Relaxed surfaces of LuTaPb2O6 (R3)

Miller indices refer to the conventional cell with roughly a = 5.9 Å, c = 14.5 Å. A slab's termination, or an adsorbate's site, needn't be the most stable one. Unless it was free, the lattice is the bulk crystal's, which may come from another functional.

A (11-20) slab (4 Lu, 24 O, 8 Pb and 4 Ta atoms), relaxed in r2SCAN with the first 16 atoms held:
40
Lattice="5.8865 0 0 0.0454 8.3086 0 0 0 27.0892" pbc="T T F"
O 2.889 2.001 11.786
Ta 3.058 0.081 12.036
Pb 0.355 2.318 12.036
Lu 3.106 4.253 12.036
Pb 0.446 6.521 12.036
O 2.879 6.366 12.361
O 1.355 0.16 13.195
O 4.645 3.854 13.484
O 4.203 0.131 13.605
O 1.532 3.931 13.648
O 5.855 6.155 14.718
Lu 0.14 0.098 14.968
Pb 3.367 2.367 14.968
Ta 0.137 4.235 14.968
Pb 3.321 6.473 14.968
O 5.799 2.212 15.293
O 4.772 4.076 7.654
O 1.944 4.132 8.065
Pb 3.55 5.809 8.441
Pb 3.518 2.515 8.788
O 0.097 6.187 8.887
Ta 0.344 4.221 9.005
O 0.1 2.196 9.189
Lu 0.129 0.021 9.346
O 4.134 4.298 10.115
O 1.73 8.05 10.569
O 1.11 4.27 10.804
O 4.574 8.197 10.758
O 4.328 4.365 16.115
O 4.15 8.228 16.283
O 1.349 4.358 16.476
O 1.27 8.258 16.856
Lu 3.025 4.305 17.654
O 3.054 2.111 17.812
Ta 3.295 0.094 18.04
Pb 0.559 1.796 18.104
O 3.094 6.404 18.145
Pb 0.634 6.826 18.588
O 4.883 0.195 18.989
O 1.812 0.227 19.34
